Relaxed point defects in Cu2GaAlS4 (I-4)

Each is one defect in a periodic cell, named by the atoms that it adds and removes. Nearby atoms may have rearranged, and its site needn't be the most stable one. Unless it was free, the lattice is the bulk crystal's, which may come from another functional.

One interstitial Mn atom (Al6Cu12Ga6MnS24, charge +3, atomic moments summing to 3.7 μB), loosely relaxed in r2SCAN:
49
Lattice="2.6538 -7.9615 -5.2451 2.6538 7.9615 -5.2451 7.9615 -2.6538 5.2451" pbc="T T T"
Cu 5.313 -2.662 -7.863
Al 7.97 -0.014 -7.85
Cu 5.291 2.666 -7.849
S 3.935 -3.964 -6.583
S 6.647 -1.33 -6.575
S 3.977 1.304 -6.569
Ga 5.316 -0.015 -5.267
Cu 2.666 2.631 -5.261
Ga 5.117 -5.293 -5.215
Mn 7.963 -5.294 -5.153
Cu 7.96 -2.632 -5.248
Ga 10.611 0.001 -5.227
S 6.643 1.311 -3.958
S 3.969 3.995 -3.957
S 3.954 -6.669 -3.879
S 11.966 -3.952 -3.896
S 6.534 -3.94 -3.878
S 3.997 -1.333 -3.933
S 9.3 -1.345 -3.923
Al 5.307 2.65 -2.783
Cu 2.603 -0.062 -2.679
Al 10.607 -2.644 -2.616
Cu 7.966 0.002 -2.64
Cu 7.955 -5.301 -2.541
Al 5.25 -2.566 -2.528
S 9.351 1.31 -1.371
S 3.948 1.37 -1.359
S 6.663 3.944 -1.372
S 9.288 -9.292 -1.295
S 6.621 -6.663 -1.31
S 3.984 -3.963 -1.309
S 9.301 -3.947 -1.308
S 1.306 -1.332 -1.323
S 6.645 -1.307 -1.31
Cu 5.308 -5.305 -0.014
Cu 10.597 -5.293 0.009
Ga 7.946 -2.659 0.012
Ga 2.649 -2.632 -0.012
Cu 0.007 -0.007 0.001
Cu 5.303 -0.01 0.003
Ga 8.166 2.642 -0.013
S 9.293 -6.631 1.312
S 6.64 -3.995 1.315
S 3.96 -1.308 1.316
S 9.283 -1.314 1.307
S 6.738 1.306 1.352
Al 7.989 -5.295 2.588
Cu 5.347 -2.599 2.568
Al 7.997 -0.088 2.688

One interstitial Mn atom (Al6Cu12Ga6MnS24, charge +1, atomic moments summing to 3.7 μB), relaxed in r2SCAN:
49
Lattice="2.6538 -7.9615 -5.2451 2.6538 7.9615 -5.2451 7.9615 -2.6538 5.2451" pbc="T T T"
Al 7.95 0.003 -7.87
Cu 5.319 -2.706 -7.849
Cu 5.272 2.688 -7.826
S 3.929 -4.005 -6.572
S 6.665 -1.345 -6.587
S 3.986 1.303 -6.544
Ga 5.338 -0.029 -5.274
Ga 5.119 -5.364 -5.198
Mn 7.487 -5.291 -5.162
Cu 2.675 -2.664 -5.212
Cu 8.018 -2.604 -5.242
Cu 2.674 2.649 -5.236
S 6.736 1.293 -4.034
S 3.885 -6.691 -3.866
S 11.94 -3.996 -3.89
S 4.014 -1.332 -3.939
S 9.362 -1.321 -3.914
S 4.021 3.963 -3.939
S 6.749 -3.735 -3.692
Al 5.386 2.573 -2.816
Cu 2.554 -0.065 -2.696
Al 10.642 -2.645 -2.605
Cu 7.987 -0.01 -2.627
Cu 8.037 -5.263 -2.543
Al 5.271 -2.542 -2.529
S 4.103 1.208 -1.564
S 6.648 -6.654 -1.358
S 9.271 -9.288 -1.317
S 3.987 -3.935 -1.324
S 9.363 -3.932 -1.258
S 1.288 -1.343 -1.318
S 6.667 -1.296 -1.275
S 9.333 1.329 -1.344
S 6.599 3.892 -1.334
Cu 5.358 -5.273 -0.064
Ga 7.974 -7.938 0
Ga 7.962 -2.655 0.013
Ga 2.644 -2.639 -0.014
Cu 5.318 0.017 -0.003
Ga 8.067 2.64 -0.013
Cu 10.567 5.278 0.002
S 9.278 -6.613 1.322
S 6.639 -3.985 1.324
S 3.948 -1.292 1.307
S 9.253 -1.286 1.313
S 6.667 1.343 1.328
Al 7.965 -5.3 2.601
Cu 5.286 -2.623 2.592
Al 7.946 -0.043 2.654

One interstitial Mn atom (Al6Cu12Ga6MnS24, charge -1, atomic moments summing to 3.8 μB), loosely relaxed in r2SCAN:
49
Lattice="2.6538 -7.9615 -5.2451 2.6538 7.9615 -5.2451 7.9615 -2.6538 5.2451" pbc="T T T"
Cu 5.338 -0.115 -10.371
Al 7.956 -0.012 -7.867
Cu 5.299 -2.772 -7.812
Cu 5.292 2.676 -7.844
S 6.593 -1.288 -6.6
S 3.931 1.351 -6.554
S 4.018 -4.127 -6.489
Mn 7.814 -5.172 -5.268
Cu 7.971 -2.497 -5.274
Ga 5.292 0.028 -5.289
Ga 5.268 5.32 -5.262
Ga 5.4 -5.42 -5.15
Cu 2.721 -2.726 -5.225
S 3.857 3.971 -4.092
S 4.059 -1.375 -3.951
S 6.674 1.336 -4.038
S 3.962 -6.669 -3.867
S 9.353 -1.316 -3.893
S 11.964 -4.026 -3.822
S 6.887 -3.73 -3.664
Al 5.282 2.7 -2.917
Cu 2.631 -0.097 -2.69
Al 10.668 -2.672 -2.627
Al 5.354 -2.578 -2.557
Cu 7.968 0.03 -2.633
Al 10.554 2.635 -2.603
Cu 8.055 -5.351 -2.531
S 6.316 4.254 -1.738
S 4.185 1.231 -1.601
S 6.625 -6.692 -1.3
S 9.401 -3.968 -1.26
S 4.003 -3.919 -1.34
S 1.295 -1.346 -1.348
S 6.691 -1.306 -1.27
S 9.173 1.453 -1.325
S 9.3 -9.429 -1.18
Cu 5.343 -5.263 -0.052
Cu 10.448 0.027 -0.107
Ga 7.999 -7.978 0.014
Ga 8.015 -2.667 0.001
Cu 5.369 0.065 -0.014
Ga 7.676 2.754 0.13
S 3.924 -1.245 1.229
S 9.263 -6.604 1.338
S 6.663 -3.973 1.298
S 9.297 -1.34 1.338
S 6.606 1.016 1.628
Cu 5.361 -2.544 2.523
Al 7.995 -0.192 2.795

One interstitial Mn atom (Al6Cu12Ga6MnS24, charge -3, atomic moments summing to 3.8 μB), loosely relaxed in r2SCAN:
49
Lattice="2.6538 -7.9615 -5.2451 2.6538 7.9615 -5.2451 7.9615 -2.6538 5.2451" pbc="T T T"
Al 7.912 0.028 -7.855
Cu 5.256 -2.667 -7.843
S 6.629 -1.326 -6.58
S 3.991 1.319 -6.638
S 4.084 -4.12 -6.534
Cu 2.751 -2.751 -5.343
Cu 7.941 -2.66 -5.264
Ga 5.301 0.01 -5.308
Cu 2.67 -7.84 -5.229
Ga 5.73 -5.333 -5.155
Ga 5.166 5.277 -5.229
S 11.99 -3.908 -3.963
S 9.357 -1.351 -3.968
S 3.976 -1.349 -4.045
S 6.649 1.366 -4.049
S 3.873 3.9 -3.99
S 4.04 -6.607 -3.903
S 6.652 -3.556 -3.602
S 8.547 -6.879 -3.448
Al 5.269 2.604 -2.773
Cu 2.703 -5.247 -2.665
Al 10.677 -2.68 -2.699
Cu 2.529 -0.119 -2.712
Cu 7.964 0.017 -2.724
Al 5.264 -2.33 -2.477
Cu 7.673 -5.094 -2.333
S 4.238 0.963 -1.72
S 9.354 1.328 -1.49
S 6.497 3.975 -1.489
S 9.4 -9.196 -1.38
S 9.385 -3.951 -1.32
S 3.959 -3.82 -1.345
S 1.251 -1.344 -1.334
S 6.711 -1.178 -1.191
S 6.458 -6.682 -1.141
Ga 8.015 -7.986 -0.059
Cu 10.553 -0.069 -0.123
Cu 5.245 -5.108 0.009
Ga 8.033 -2.63 -0.037
Cu 5.157 -0.12 0.067
Mn 5.651 2.542 0.078
Ga 8.171 2.031 0.553
S 9.309 -6.59 1.249
S 6.682 -3.93 1.302
S 9.284 -1.339 1.309
S 3.821 -1.419 1.37
Al 8.019 0.3 2.383
Al 7.967 -5.323 2.553
Cu 5.389 -2.607 2.691

One interstitial Mn atom (Al6Cu12Ga6MnS24, charge -2, atomic moments summing to 4.5 μB), loosely relaxed in r2SCAN:
49
Lattice="2.6538 -7.9615 -5.2451 2.6538 7.9615 -5.2451 7.9615 -2.6538 5.2451" pbc="T T T"
Cu 5.394 -2.475 -8.019
Al 7.989 -0.17 -7.811
S 3.85 -3.926 -7.076
S 6.683 -1.432 -6.456
S 4.068 1.367 -6.489
Cu 2.894 -2.748 -5.33
Cu 8.107 -2.718 -5.174
Ga 10.703 -0.08 -5.237
Ga 5.377 -0.015 -5.23
Cu 7.931 2.66 -5.174
Ga 4.928 -4.811 -4.829
S 3.974 4.016 -4.02
S 11.909 -3.803 -3.949
S 4.078 -1.348 -3.91
S 9.362 -1.307 -3.871
S 6.568 1.382 -3.876
S 4.035 -6.885 -3.789
S 6.965 -3.921 -3.645
S 8.798 -7.053 -3.505
Mn 10.381 -5.389 -3.328
Cu 2.762 -5.359 -2.654
Al 5.447 -2.668 -2.649
Al 10.738 -2.523 -2.584
Cu 2.797 0.095 -2.621
Cu 7.964 0.065 -2.604
Al 5.191 2.718 -2.61
Cu 7.941 -5.365 -2.24
S 9.542 1.311 -1.515
S 6.584 4.08 -1.515
S 4.084 -3.976 -1.363
S 1.449 -1.376 -1.435
S 9.47 -3.887 -1.252
S 6.615 -1.269 -1.291
S 3.828 1.599 -1.275
S 9.362 -9.468 -1.22
S 6.527 -6.793 -1.142
Ga 7.498 2.112 -0.513
Cu 5.199 0.183 -0.204
Ga 2.707 -2.699 -0.059
Ga 7.969 -2.62 -0.051
Cu 0.205 -0.133 -0.028
Cu 10.603 -0.01 -0.001
S 9.437 -6.666 1.202
S 3.985 -1.359 1.245
S 6.746 -4.019 1.27
S 9.271 -1.34 1.287
Al 8.133 -5.344 2.489
Cu 5.39 -2.638 2.523
Al 7.847 -0.197 2.615

One interstitial Mn atom (Al6Cu12Ga6MnS24, atomic moments summing to 2.9 μB), loosely relaxed in r2SCAN:
49
Lattice="2.6538 -7.9615 -5.2451 2.6538 7.9615 -5.2451 7.9615 -2.6538 5.2451" pbc="T T T"
Cu 5.344 -2.684 -7.808
Al 7.982 -0.027 -7.848
S 4.014 -4.08 -6.557
S 6.697 -1.325 -6.518
S 3.999 1.353 -6.526
Ga 5.323 -0.005 -5.254
Ga 5.304 5.277 -5.255
Ga 5.385 -5.313 -5.175
Cu 8.024 -2.694 -5.242
Cu 7.945 2.651 -5.223
S 4.053 -6.644 -3.892
S 6.669 -3.948 -3.883
S 4.006 -1.351 -3.949
S 9.354 -1.362 -3.941
S 6.616 1.318 -3.919
S 3.989 3.963 -3.931
S 12.152 -3.811 -3.813
Mn 10.609 -5.376 -3.105
Cu 2.662 -0.005 -2.655
Cu 7.976 -0.047 -2.676
Al 5.297 2.639 -2.657
Cu 2.671 -5.307 -2.627
Al 5.31 -2.65 -2.631
Al 10.689 -2.6 -2.622
Cu 7.939 -5.306 -2.539
S 1.35 -1.378 -1.364
S 9.355 1.296 -1.44
S 3.977 1.351 -1.351
S 6.619 3.959 -1.401
S 9.33 -9.32 -1.305
S 6.6 -6.683 -1.262
S 4.012 -3.965 -1.329
S 9.316 -3.904 -1.342
S 6.64 -1.355 -1.345
Ga 7.985 2.602 -0.183
Cu 10.648 -5.307 -0.1
Cu 5.214 -0.092 -0.117
Cu 0.14 0.038 -0.069
Ga 7.999 -7.989 -0.013
Ga 7.944 -2.644 0.032
Cu 10.6 0.022 -0.003
S 9.323 -6.629 1.269
S 6.652 -4.005 1.32
S 3.94 -1.353 1.316
S 9.278 -1.313 1.307
S 6.38 1.109 1.44
Al 8.006 -5.325 2.559
Cu 5.324 -2.638 2.605
Al 7.95 -0.035 2.602

One interstitial Mn atom (Al6Cu12Ga6MnS24, charge +2, atomic moments summing to 4.7 μB), loosely relaxed in r2SCAN:
49
Lattice="2.6538 -7.9615 -5.2451 2.6538 7.9615 -5.2451 7.9615 -2.6538 5.2451" pbc="T T T"
Cu 5.463 -2.533 -7.747
S 3.955 -4.054 -6.587
S 4.077 1.228 -6.631
S 6.742 -1.257 -6.494
Cu 2.804 2.461 -5.33
Ga 5.353 -5.345 -5.223
Cu 2.673 -2.678 -5.238
Ga 5.341 -0.022 -5.184
Ga 10.576 0.004 -5.181
Cu 2.69 7.906 -5.189
Cu 7.964 -2.652 -5.149
S 4.027 3.973 -3.951
S 4.01 -6.653 -3.925
S 6.633 -4.002 -3.9
S 11.9 -4.02 -3.935
S 4.007 -1.364 -3.918
S 9.3 -1.345 -3.856
S 6.646 1.342 -3.9
Al 5.348 -7.924 -2.619
Cu 2.706 -5.286 -2.634
Cu 8.011 -5.33 -2.612
Al 5.318 -2.677 -2.615
Al 10.601 -2.68 -2.593
Cu 2.683 -0.005 -2.624
Cu 7.948 -0.007 -2.569
Al 5.29 2.597 -2.63
S 6.513 4.05 -1.395
S 6.66 -6.643 -1.306
S 4.012 -3.977 -1.307
S 9.317 -3.984 -1.296
S 6.626 -1.369 -1.305
S 1.326 -1.334 -1.326
S 4.014 1.313 -1.31
S 9.295 1.363 -1.301
S 9.208 -9.385 -1.203
Ga 7.8 2.779 -0.154
Ga 2.715 -2.603 -0.053
Cu 5.333 -5.316 0.013
Ga 7.942 -2.694 -0.01
Cu 5.355 -0.006 0.029
S 9.29 -6.642 1.334
S 6.656 -4.004 1.345
S 3.974 -1.299 1.326
S 6.717 1.294 1.341
Mn 9.442 1.33 1.286
S 9.246 -1.314 1.363
Al 8.006 -5.299 2.607
Cu 5.298 -2.657 2.583
Al 7.819 -0.163 2.778
